Relaxed point defects in InTeCdP (R3m)

Each is one defect in a periodic cell, named by the atoms that it adds and removes. Nearby atoms may have rearranged, and its site needn't be the most stable one. Unless it was free, the lattice is the bulk crystal's, which may come from another functional.

Te in place of one P atom (Cd23In23P22Te24, charge +1), relaxed in r2SCAN+rVV10:
92
Lattice="0 2.4953 14.6223 12.9662 -2.4953 7.3111 10.8052 11.2291 0" pbc="T T T"
Te 4.342 0.011 2.846
Te 6.486 3.755 2.829
Te 8.643 7.486 2.877
Te 12.965 7.491 2.87
Te 10.805 11.232 2.878
Cd 4.327 2.516 4.071
Cd 8.629 2.496 4.079
Cd 6.465 6.231 4.101
Cd 10.806 6.195 4.08
Cd 13 10.001 4.091
Cd 17.299 9.976 4.082
P 10.757 -1.183 6.6
P 4.331 2.493 6.589
P 8.621 2.52 6.598
P 12.96 2.51 6.606
P 6.47 6.24 6.617
P 10.79 6.232 6.595
P 15.098 6.244 6.612
P 19.377 6.256 6.602
P 8.65 9.983 6.609
P 12.962 9.986 6.61
P 17.282 9.982 6.603
In 6.477 1.245 7.301
In 2.173 1.256 7.285
In 10.774 1.307 7.311
In 15.135 1.301 7.312
In 4.323 4.972 7.317
In 8.624 5 7.313
In 12.943 4.995 7.314
In 17.229 4.996 7.327
In 10.802 8.72 7.285
In 15.12 8.736 7.306
In 19.429 8.746 7.336
In 12.96 -2.193 7.398
Te 15.128 1.249 10.143
Te 2.241 1.295 10.126
Te 6.49 1.255 10.133
Te 10.815 1.252 10.143
Te 8.65 4.981 10.148
Te 12.972 4.979 10.148
Te 10.805 8.654 10.125
Te 15.133 8.733 10.143
Te 4.335 5.002 10.153
Te 17.286 4.99 10.159
Te 19.432 8.741 10.158
Cd 10.806 11.236 11.045
Cd 8.646 0.017 11.376
Cd 12.969 0.021 11.406
Cd 6.485 3.74 11.383
Cd 10.809 3.737 11.392
Cd 15.128 3.734 11.394
Cd 2.16 3.782 11.387
Cd 8.608 7.472 11.386
Cd 12.996 7.472 11.384
Cd 17.278 7.477 11.401
Cd 21.578 7.504 11.401
Cd 15.159 11.211 11.385
P 8.67 0.009 13.895
P 12.976 0.003 13.925
P 6.477 3.717 13.906
P 10.807 3.737 13.914
P 15.139 3.712 13.914
P 2.204 3.802 13.911
P 8.615 7.417 13.909
P 12.996 7.41 13.908
P 17.295 7.482 13.922
Te 10.801 11.229 13.884
P 15.2 11.231 13.91
In 4.327 2.491 14.646
In 8.645 2.492 14.62
In 12.964 2.492 14.618
In 6.442 6.191 14.624
In 10.801 6.214 14.641
In 15.162 6.183 14.627
In 19.45 6.235 14.612
In 17.35 9.972 14.622
In 21.616 9.985 14.597
In 8.374 9.826 14.712
In 13.224 9.821 14.704
Te 21.536 10.027 17.437
Te 8.638 2.504 17.454
Te 12.968 2.503 17.454
Te 10.807 6.215 17.462
Te 15.128 6.24 17.462
Te 19.446 6.24 17.45
Te 17.281 9.984 17.458
Cd 10.809 1.284 18.698
Cd 12.976 4.988 18.708
Cd 17.284 4.998 18.702
Cd 15.136 8.723 18.717
Cd 19.42 8.712 18.701
P 17.294 5.012 21.224

P in place of one Te atom (Cd23In23P24Te22, charge -1), relaxed in r2SCAN+rVV10:
92
Lattice="0 2.4953 14.6223 12.9662 -2.4953 7.3111 10.8052 11.2291 0" pbc="T T T"
In 10.803 11.227 0.333
Te 6.475 3.741 2.844
Te 4.289 -0.025 2.863
Te 8.634 7.527 2.857
Te 12.977 7.534 2.86
P 10.808 11.234 2.853
Cd 12.727 10.124 3.966
Cd 4.297 2.482 4.066
Cd 8.641 2.491 4.083
Cd 6.494 6.246 4.08
Cd 10.806 6.264 4.063
Cd 17.281 9.982 4.08
P 8.653 9.988 6.514
P 12.951 9.989 6.522
P 4.311 2.486 6.599
P 8.644 2.494 6.608
P 12.962 2.479 6.617
P 6.477 6.232 6.607
P 15.127 6.237 6.607
P 19.467 6.248 6.605
P 10.803 6.254 6.596
P 17.291 9.976 6.604
P 10.845 -1.274 6.66
In 2.135 1.233 7.291
In 6.476 1.243 7.306
In 10.792 1.224 7.339
In 15.131 1.229 7.345
In 4.314 4.977 7.319
In 8.646 4.991 7.303
In 12.957 4.985 7.3
In 17.298 4.997 7.304
In 15.1 8.75 7.267
In 19.46 8.748 7.34
In 10.8 8.764 7.287
Te 2.157 1.253 10.141
Te 8.649 4.987 10.15
Te 12.958 5.005 10.149
Te 15.129 8.745 10.126
Te 10.799 8.772 10.146
Te 6.486 1.247 10.153
Te 10.851 1.232 10.17
Te 15.087 1.232 10.172
Te 4.297 4.97 10.173
Te 17.279 4.982 10.151
Te 19.492 8.703 10.173
Cd 12.968 -0.275 11.281
Cd 21.854 7.62 11.27
Cd 8.667 -0.012 11.373
Cd 6.483 3.741 11.405
Cd 10.81 3.724 11.398
Cd 15.114 3.733 11.398
Cd 8.651 7.492 11.384
Cd 12.959 7.509 11.386
Cd 17.3 7.495 11.377
Cd 15.116 11.238 11.397
Cd 10.809 11.262 11.445
Cd 2.133 3.719 11.461
P 12.965 -0.013 13.835
P 8.655 -0.008 13.905
P 6.485 3.735 13.931
P 10.807 3.745 13.925
P 15.125 3.744 13.923
P 8.639 7.487 13.911
P 12.966 7.493 13.913
P 17.285 7.492 13.905
P 15.111 11.237 13.925
P 2.124 3.72 13.986
P 10.804 11.275 13.968
In 8.648 2.483 14.63
In 12.964 2.463 14.596
In 6.478 6.234 14.625
In 10.802 6.243 14.623
In 15.125 6.241 14.622
In 19.469 6.25 14.571
In 8.663 9.982 14.643
In 17.284 9.991 14.608
In 21.631 9.966 14.597
In 4.308 2.507 14.661
In 12.942 9.986 14.652
Te 12.971 2.482 17.449
Te 19.455 6.235 17.428
Te 21.621 9.983 17.448
Te 8.67 2.477 17.48
Te 10.806 6.242 17.466
Te 15.125 6.245 17.469
Te 17.3 9.974 17.455
Cd 12.964 4.976 18.711
Cd 17.296 4.987 18.702
Cd 19.469 8.728 18.699
Cd 15.119 8.751 18.703
Cd 10.838 1.224 18.758
P 17.284 4.993 21.229
